Relaxed structures: P3121 Te(10-10) on I222 Ag2BaSnSe4(001)

6 cells of Te(10-10) on 3 of Ag2BaSnSe4(001), with [1-21-3] along [010]; the film is strained by +3.1% and −2.6% in the plane and −1.0% along its normal. The learned potential PET-MAD placed the film on the substrate, for up to three pairs of terminations. DFT then relaxed up to 6 Å on each side of the interface, with the rest of the substrate held and the rest of the film rigid, and the same atoms of each slab alone.

The interface (Ag36Ba18Se72Sn18Te108), relaxed in r2SCAN+rVV10:
252
Lattice="0 7.4785 0 -21.4169 0 0 0 0 61.44" pbc="T T F"
Se -16.281 1.505 6.894
Se -9.142 1.505 6.894
Se -2.003 1.505 6.894
Se -19.432 5.999 6.891
Se -12.293 5.999 6.891
Se -5.154 5.999 6.891
Ag -14.287 0.016 7.043
Ag -7.148 0.016 7.043
Ag -0.009 0.016 7.043
Sn -17.855 0.009 8.217
Sn -10.715 0.009 8.217
Sn -3.577 0.009 8.217
Ba -14.281 3.743 8.504
Ba -7.142 3.743 8.504
Ba -0.003 3.743 8.504
Se -19.275 1.494 9.771
Se -12.136 1.494 9.771
Se -4.997 1.494 9.771
Se -16.425 6.001 9.761
Se -9.286 6.001 9.761
Se -2.147 6.001 9.761
Ag -14.277 0.003 9.967
Ag -7.138 0.003 9.967
Ag 0.001 0.003 9.967
Ag -17.846 3.747 11.006
Ag -10.707 3.747 11.006
Ag -3.568 3.747 11.006
Se -15.741 2.244 11.101
Se -8.602 2.244 11.101
Se -1.463 2.244 11.101
Se -19.959 5.241 11.1
Se -12.82 5.241 11.1
Se -5.681 5.241 11.1
Ba -17.847 0 12.533
Ba -10.708 0 12.533
Ba -3.569 0 12.533
Sn -14.278 3.739 12.533
Sn -7.139 3.739 12.533
Sn 0 3.739 12.533
Se -19.952 2.261 13.986
Se -12.813 2.261 13.986
Se -5.674 2.261 13.986
Ag -17.847 3.739 14.025
Ag -10.708 3.739 14.025
Ag -3.569 3.739 14.025
Se -15.743 5.218 13.986
Se -8.604 5.218 13.986
Se -1.465 5.218 13.986
Ag -14.278 0 15.216
Ag -7.139 0 15.216
Ag 0 0 15.216
Se -16.383 1.479 15.255
Se -9.244 1.479 15.255
Se -2.105 1.479 15.255
Se -19.312 6 15.255
Se -12.173 6 15.255
Se -5.034 6 15.255
Sn -17.847 0 16.708
Sn -10.708 0 16.708
Sn -3.569 0 16.708
Ba -14.278 3.739 16.708
Ba -7.139 3.739 16.708
Ba 0 3.739 16.708
Ag -14.278 0 18.2
Ag -7.139 0 18.2
Ag 0 0 18.2
Se -19.312 1.479 18.161
Se -12.173 1.479 18.161
Se -5.034 1.479 18.161
Se -16.383 6 18.161
Se -9.244 6 18.161
Se -2.105 6 18.161
Se -15.743 2.261 19.43
Se -8.604 2.261 19.43
Se -1.465 2.261 19.43
Ag -17.847 3.739 19.391
Ag -10.708 3.739 19.391
Ag -3.569 3.739 19.391
Se -19.952 5.218 19.43
Se -12.813 5.218 19.43
Se -5.674 5.218 19.43
Ba -17.847 0 20.883
Ba -10.708 0 20.883
Ba -3.569 0 20.883
Sn -14.278 3.739 20.883
Sn -7.139 3.739 20.883
Sn 0 3.739 20.883
Se -19.952 2.261 22.336
Se -12.813 2.261 22.336
Se -5.674 2.261 22.336
Se -15.743 5.218 22.336
Se -8.604 5.218 22.336
Se -1.465 5.218 22.336
Ag -17.847 3.739 22.375
Ag -10.708 3.739 22.375
Ag -3.569 3.739 22.375
Ag -14.278 0 23.566
Ag -7.139 0 23.566
Ag 0 0 23.566
Se -16.383 1.479 23.605
Se -9.244 1.479 23.605
Se -2.105 1.479 23.605
Se -19.312 6 23.605
Se -12.173 6 23.605
Se -5.034 6 23.605
Sn -17.847 0 25.057
Sn -10.708 0 25.057
Sn -3.569 0 25.057
Ba -14.278 3.739 25.057
Ba -7.139 3.739 25.057
Ba 0 3.739 25.057
Se -19.302 1.502 26.48
Se -12.148 1.5 26.516
Se -5.046 1.473 26.491
Se -16.37 6.012 26.497
Se -9.269 6.001 26.533
Se -2.106 5.968 26.465
Ag -14.263 0.023 26.591
Ag -21.399 7.456 26.561
Ag -7.159 7.477 26.587
Ag -3.598 3.718 27.627
Se -1.461 2.229 27.73
Ag -17.768 3.765 27.694
Ag -10.734 3.756 27.801
Se -19.941 5.194 27.753
Se -5.704 5.231 27.834
Se -15.677 2.24 27.904
Se -8.609 2.273 27.878
Se -12.84 5.264 27.889
Ba -17.918 0.028 29.11
Ba -3.506 7.434 29.081
Sn -21.404 3.692 29.219
Ba -10.713 0.028 29.253
Sn -7.141 3.755 29.35
Sn -14.288 3.792 29.396
Se -5.479 2.165 30.476
Se -1.496 5.228 30.535
Ag -17.907 3.702 30.635
Ag -3.535 3.75 30.569
Se -15.98 5.304 30.567
Se -19.953 2.231 30.668
Se -12.712 2.378 30.819
Ag -10.663 3.819 30.811
Se -8.593 5.239 30.812
Te -21.17 0.018 33.321
Te -10.438 7.414 33.297
Te -6.92 2.494 33.392
Te -3.355 5.028 33.416
Te -17.372 2.539 33.457
Te -13.857 4.925 33.469
Te -3.562 2.287 34.293
Te -10.71 4.689 34.334
Te -21.349 4.845 34.295
Te -17.726 7.296 34.258
Te -7.103 7.285 34.323
Te -14.227 2.246 34.414
Te -11.509 1.679 35.221
Te -0.881 1.699 35.251
Te -18.707 4.248 35.3
Te -15.06 6.641 35.302
Te -8.025 4.15 35.35
Te -4.485 6.725 35.36
Te -19.263 1.266 37.138
Te -8.527 1.268 37.141
Te -15.677 3.754 37.147
Te -4.974 3.765 37.146
Te -1.402 6.248 37.13
Te -12.094 6.251 37.146
Te -15.901 1.068 38.133
Te -5.192 1.068 38.133
Te -12.331 3.561 38.133
Te -1.623 3.561 38.133
Te -19.47 6.054 38.133
Te -8.762 6.054 38.133
Te -13.319 0.388 39.129
Te -2.611 0.388 39.129
Te -20.458 2.881 39.129
Te -9.75 2.881 39.129
Te -16.889 5.374 39.129
Te -6.181 5.374 39.129
Te -17.466 2.481 40.942
Te -6.758 2.481 40.942
Te -13.897 4.974 40.942
Te -3.189 4.974 40.942
Te -21.036 7.467 40.942
Te -10.327 7.467 40.942
Te -14.116 2.315 41.961
Te -3.407 2.315 41.961
Te -21.255 4.807 41.961
Te -10.546 4.807 41.961
Te -17.685 7.3 41.961
Te -6.977 7.3 41.961
Te -11.535 1.635 42.958
Te -0.826 1.635 42.958
Te -18.674 4.127 42.958
Te -7.965 4.127 42.958
Te -15.104 6.62 42.958
Te -4.396 6.62 42.958
Te -19.251 1.235 44.771
Te -8.543 1.235 44.771
Te -15.682 3.727 44.771
Te -4.973 3.727 44.771
Te -12.112 6.22 44.771
Te -1.404 6.22 44.771
Te -15.901 1.068 45.79
Te -5.192 1.068 45.79
Te -12.331 3.561 45.79
Te -1.623 3.561 45.79
Te -19.47 6.054 45.79
Te -8.762 6.054 45.79
Te -13.319 0.388 46.787
Te -2.611 0.388 46.787
Te -20.458 2.881 46.787
Te -9.75 2.881 46.787
Te -16.889 5.374 46.787
Te -6.181 5.374 46.787
Te -17.466 2.481 48.599
Te -6.758 2.481 48.599
Te -13.897 4.974 48.599
Te -3.189 4.974 48.599
Te -21.036 7.467 48.599
Te -10.327 7.467 48.599
Te -14.116 2.315 49.619
Te -3.407 2.315 49.619
Te -21.255 4.807 49.619
Te -10.546 4.807 49.619
Te -17.685 7.3 49.619
Te -6.977 7.3 49.619
Te -11.53 1.606 50.604
Te -0.822 1.606 50.604
Te -18.669 4.099 50.604
Te -7.961 4.099 50.604
Te -15.1 6.592 50.604
Te -4.391 6.592 50.604
Te -19.231 1.111 52.49
Te -8.523 1.111 52.49
Te -15.662 3.604 52.49
Te -4.953 3.604 52.49
Te -12.092 6.096 52.49
Te -1.384 6.096 52.49
Te -15.879 0.945 53.572
Te -5.17 0.945 53.572
Te -12.309 3.438 53.572
Te -1.601 3.438 53.572
Te -19.448 5.931 53.572
Te -8.74 5.931 53.572
Te -13.334 0.216 54.473
Te -2.626 0.216 54.473
Te -20.473 2.709 54.473
Te -9.764 2.709 54.473
Te -16.903 5.202 54.473
Te -6.195 5.202 54.473

The strained slab of P3121 Te(10-10) alone (Te108), relaxed in r2SCAN+rVV10:
108
Lattice="0 7.4785 0 -21.4169 0 0 0 0 34.56" pbc="T T F"
Te -21.129 0.014 6.784
Te -10.42 0.014 6.784
Te -17.559 2.507 6.784
Te -6.85 2.507 6.784
Te -13.989 5 6.784
Te -3.281 5 6.784
Te -14.214 2.33 7.718
Te -3.505 2.33 7.718
Te -21.353 4.822 7.718
Te -10.644 4.822 7.718
Te -17.783 7.316 7.718
Te -7.075 7.316 7.718
Te -11.55 1.703 8.699
Te -0.842 1.703 8.699
Te -18.689 4.196 8.699
Te -7.981 4.196 8.7
Te -15.12 6.689 8.699
Te -4.412 6.689 8.699
Te -19.255 1.252 10.551
Te -8.547 1.252 10.551
Te -15.686 3.745 10.551
Te -4.977 3.745 10.551
Te -12.116 6.238 10.551
Te -1.408 6.238 10.551
Te -15.909 1.051 11.541
Te -5.2 1.051 11.541
Te -12.339 3.544 11.541
Te -1.631 3.544 11.541
Te -19.479 6.036 11.541
Te -8.77 6.036 11.541
Te -13.328 0.371 12.538
Te -2.619 0.371 12.538
Te -20.467 2.864 12.538
Te -9.758 2.864 12.538
Te -16.897 5.356 12.538
Te -6.189 5.356 12.538
Te -17.475 2.464 14.351
Te -6.766 2.464 14.351
Te -13.905 4.957 14.351
Te -3.197 4.957 14.351
Te -21.044 7.449 14.351
Te -10.336 7.449 14.351
Te -14.124 2.297 15.37
Te -3.416 2.297 15.37
Te -21.263 4.79 15.37
Te -10.555 4.79 15.37
Te -17.694 7.283 15.37
Te -6.985 7.283 15.37
Te -11.543 1.617 16.367
Te -0.835 1.617 16.367
Te -18.682 4.11 16.367
Te -7.973 4.11 16.367
Te -15.113 6.603 16.367
Te -4.404 6.603 16.367
Te -19.259 1.217 18.179
Te -8.551 1.217 18.179
Te -15.69 3.71 18.179
Te -4.982 3.71 18.179
Te -12.12 6.203 18.179
Te -1.412 6.203 18.179
Te -15.909 1.051 19.199
Te -5.2 1.051 19.199
Te -12.339 3.544 19.199
Te -1.631 3.544 19.199
Te -19.479 6.036 19.199
Te -8.77 6.036 19.199
Te -13.328 0.371 20.195
Te -2.619 0.371 20.195
Te -20.467 2.864 20.195
Te -9.758 2.864 20.195
Te -16.897 5.356 20.195
Te -6.189 5.356 20.195
Te -17.475 2.464 22.008
Te -6.766 2.464 22.008
Te -13.905 4.957 22.008
Te -3.197 4.957 22.008
Te -21.044 7.449 22.008
Te -10.336 7.449 22.008
Te -14.124 2.297 23.027
Te -3.416 2.297 23.027
Te -21.263 4.79 23.027
Te -10.555 4.79 23.027
Te -17.694 7.283 23.027
Te -6.985 7.283 23.027
Te -11.538 1.589 24.012
Te -0.83 1.589 24.012
Te -18.677 4.081 24.012
Te -7.969 4.081 24.012
Te -15.108 6.574 24.012
Te -4.4 6.574 24.012
Te -19.239 1.093 25.899
Te -8.531 1.093 25.899
Te -15.67 3.586 25.899
Te -4.961 3.586 25.899
Te -12.1 6.079 25.899
Te -1.392 6.079 25.899
Te -15.887 0.928 26.981
Te -5.179 0.928 26.981
Te -12.318 3.42 26.981
Te -1.609 3.42 26.981
Te -19.457 5.913 26.981
Te -8.748 5.913 26.981
Te -13.342 0.199 27.882
Te -2.634 0.199 27.882
Te -20.481 2.692 27.882
Te -9.773 2.692 27.882
Te -16.912 5.184 27.882
Te -6.203 5.184 27.882
